Relaxed point defects in UCo4B4 (P42/nmc)

Each is one defect in a periodic cell, named by the atoms that it adds and removes. Nearby atoms may have rearranged, and its site needn't be the most stable one. Unless it was free, the lattice is the bulk crystal's, which may come from another functional.

Cu in place of one U atom (B32Co32CuU7, net moment 11.1 μB), relaxed in r2SCAN:
72
Lattice="-4.9733 5.0175 -6.9299 -9.9465 0 -13.8599 -10.0468 0 0.0722" pbc="T T T"
Co -13.611 5.011 -18.16
Co -18.66 5.006 -18.119
B -20.307 3.76 -17.972
B -17.016 3.77 -18.04
B -22.056 3.756 -17.9
B -15.269 3.782 -17.895
Co -21.263 2.495 -16.474
Co -16.281 2.5 -16.535
U -13.714 3.763 -15.579
U -18.752 3.776 -15.53
Co -14.987 1.273 -14.66
Co -12.422 1.231 -14.628
Co -19.987 1.283 -14.591
Co -17.466 1.363 -14.563
B -16.17 2.946 -14.466
B -11.211 2.888 -14.471
B -11.21 4.64 -14.463
B -16.122 4.688 -14.412
B -13.726 0.354 -13.254
B -18.711 0.349 -13.196
B -13.702 2.096 -13.186
Co -12.471 3.748 -13.072
B -18.735 2.095 -13.039
Co -17.489 3.738 -13.021
Co -9.935 3.746 -12.975
Co -14.937 3.712 -12.946
U -11.183 1.241 -12.116
U -16.204 1.252 -12.069
Co -13.627 5.002 -11.179
Co -13.61 2.537 -11.146
Co -8.626 2.559 -11.069
Co -8.593 4.979 -11.118
B -17.008 3.754 -10.995
B -11.984 3.776 -11.049
B -15.273 3.754 -10.895
B -10.24 3.799 -10.861
B -9.644 1.209 -9.786
B -14.669 1.319 -9.756
B -7.9 1.235 -9.708
B -12.924 1.258 -9.7
Co -11.321 0.002 -9.556
Co -11.298 2.478 -9.592
Co -16.284 0.013 -9.544
Co -16.344 2.486 -9.506
Cu -9.223 3.893 -8.716
U -13.747 3.767 -8.598
Co -9.986 1.367 -7.755
Co -15.009 1.24 -7.669
Co -7.435 1.273 -7.686
Co -12.478 1.26 -7.629
B -11.253 2.938 -7.557
B -6.194 2.892 -7.562
B -6.183 4.638 -7.558
B -11.287 4.692 -7.487
B -8.77 0.345 -6.312
B -8.737 2.085 -6.263
B -13.754 0.363 -6.157
B -13.766 2.112 -6.217
Co -9.953 3.73 -6.16
Co -7.531 3.741 -6.239
Co -12.514 3.715 -6.067
Co -4.954 3.747 -6.092
U -6.205 1.247 -5.184
U -11.221 1.236 -5.143
Co -3.689 2.525 -4.254
Co -8.705 2.534 -4.232
B -9.702 1.193 -2.819
B -4.672 1.24 -2.845
B -7.967 1.262 -2.767
B -2.92 1.262 -2.793
Co -11.371 0.015 -2.582
Co -6.378 0.033 -2.609

Cu in place of one Co atom (B32Co31CuU8, net moment 14.1 μB), relaxed in r2SCAN:
72
Lattice="-4.9733 5.0175 -6.9299 -9.9465 0 -13.8599 -10.0468 0 0.0722" pbc="T T T"
Co -18.608 4.992 -18.084
Co -13.585 4.993 -18.081
B -16.99 3.766 -17.976
B -22.016 3.751 -17.937
B -15.248 3.769 -17.88
B -20.273 3.775 -17.85
Co -16.294 2.497 -16.469
Co -21.309 2.489 -16.436
U -13.714 3.754 -15.571
U -18.756 3.77 -15.535
Co -20.005 1.16 -14.626
Co -17.47 1.203 -14.586
Co -14.99 1.2 -14.65
Co -12.44 1.171 -14.622
B -16.226 4.59 -14.479
B -11.213 4.561 -14.522
B -11.185 2.832 -14.436
B -16.221 2.854 -14.412
B -13.722 0.437 -13.164
B -18.756 2.195 -13.221
B -13.725 2.178 -13.245
B -18.728 0.458 -13.105
Co -12.483 3.804 -13.065
Co -17.511 3.842 -13.045
Co -14.957 3.833 -12.995
Co -9.942 3.829 -13.006
U -16.205 1.264 -12.088
U -11.186 1.282 -12.116
Co -13.672 2.523 -11.186
Co -8.614 2.518 -11.245
Co -8.631 4.99 -11.156
Co -13.64 4.996 -11.138
B -17.046 3.777 -11.045
B -15.298 3.789 -10.959
B -12.021 3.752 -11.045
B -10.275 3.744 -10.948
B -14.657 1.184 -9.761
B -9.67 1.273 -9.806
B -12.944 1.247 -9.704
B -7.954 1.251 -9.709
Co -16.373 0.019 -9.575
Co -11.32 0.019 -9.591
Cu -16.311 2.517 -9.477
Co -11.334 2.495 -9.546
U -13.758 3.758 -8.6
U -8.781 3.751 -8.629
Co -15.025 1.13 -7.656
Co -10.009 1.193 -7.736
Co -7.479 1.194 -7.661
Co -12.499 1.204 -7.644
B -6.218 4.558 -7.573
B -11.247 2.851 -7.477
B -11.254 4.585 -7.538
B -6.167 2.83 -7.444
B -13.827 2.196 -6.284
B -8.744 2.171 -6.301
B -8.736 0.431 -6.236
B -13.783 0.454 -6.175
Co -12.536 3.807 -6.102
Co -7.509 3.817 -6.142
Co -4.958 3.877 -6.057
Co -9.987 3.813 -6.049
U -6.211 1.282 -5.177
U -11.23 1.287 -5.147
Co -8.67 2.527 -4.251
Co -3.662 2.515 -4.3
B -4.677 1.268 -2.859
B -9.698 1.255 -2.826
B -7.962 1.257 -2.775
B -2.944 1.254 -2.802
Co -6.341 0.017 -2.658
Co -11.366 0.002 -2.639

Cu in place of one B atom (B31Co32CuU8, net moment 12.6 μB), relaxed in r2SCAN:
72
Lattice="-4.9733 5.0175 -6.9299 -9.9465 0 -13.8599 -10.0468 0 0.0722" pbc="T T T"
Co -13.458 4.973 -18.211
Co -18.679 4.987 -18.074
B -21.982 3.718 -17.963
B -16.968 3.789 -18.012
B -20.25 3.672 -17.849
B -15.214 3.932 -17.82
Co -16.255 2.486 -16.545
Co -21.249 5.007 -16.498
Co -16.531 4.958 -16.458
Co -21.326 2.481 -16.444
U -13.736 3.765 -15.551
U -18.761 3.744 -15.519
Co -14.973 1.252 -14.696
Co -20.002 1.253 -14.599
Co -17.445 1.253 -14.629
Co -12.438 1.253 -14.577
B -16.211 2.915 -14.481
B -11.193 2.891 -14.462
B -11.195 4.624 -14.494
B -16.221 4.644 -14.442
B -18.695 0.383 -13.184
B -13.764 0.386 -13.184
B -18.695 2.135 -13.19
B -13.765 2.132 -13.188
Co -12.482 3.718 -13.072
Co -17.512 3.834 -13.057
Co -9.95 3.716 -12.981
Co -14.96 3.834 -12.972
U -16.177 1.257 -12.143
U -11.188 1.258 -12.061
Co -8.485 2.556 -11.286
Co -13.595 5.006 -11.166
Co -8.664 4.994 -11.166
Co -13.705 2.543 -11.146
B -11.994 3.742 -11.082
B -17.009 3.811 -11.033
B -10.241 3.598 -10.891
B -15.277 3.855 -10.918
B -7.733 1.256 -9.893
B -14.714 1.256 -9.79
Cu -9.647 1.258 -9.682
B -13.02 1.256 -9.643
Co -16.275 2.522 -9.564
Co -11.559 2.573 -9.526
U -13.789 3.786 -8.588
U -8.76 3.765 -8.622
Co -7.491 1.252 -7.79
Co -15.051 1.252 -7.713
Co -12.517 1.254 -7.576
B -6.22 2.9 -7.56
B -11.24 4.61 -7.555
B -11.249 2.882 -7.51
B -6.219 4.633 -7.535
Co -10.061 1.254 -7.396
B -8.656 2.138 -6.253
B -13.835 0.386 -6.208
B -8.658 0.382 -6.246
B -13.838 2.132 -6.212
Co -12.538 3.701 -6.126
Co -7.507 3.818 -6.142
Co -9.986 3.701 -6.045
Co -4.976 3.821 -6.049
U -6.189 1.257 -5.217
U -11.262 1.257 -5.094
Co -8.62 2.523 -4.241
Co -3.692 2.535 -4.237
B -4.683 1.256 -2.89
B -9.679 1.258 -2.816
B -7.94 1.257 -2.802
B -2.957 1.256 -2.764
Co -6.31 0.027 -2.688
Co -11.379 0.032 -2.588
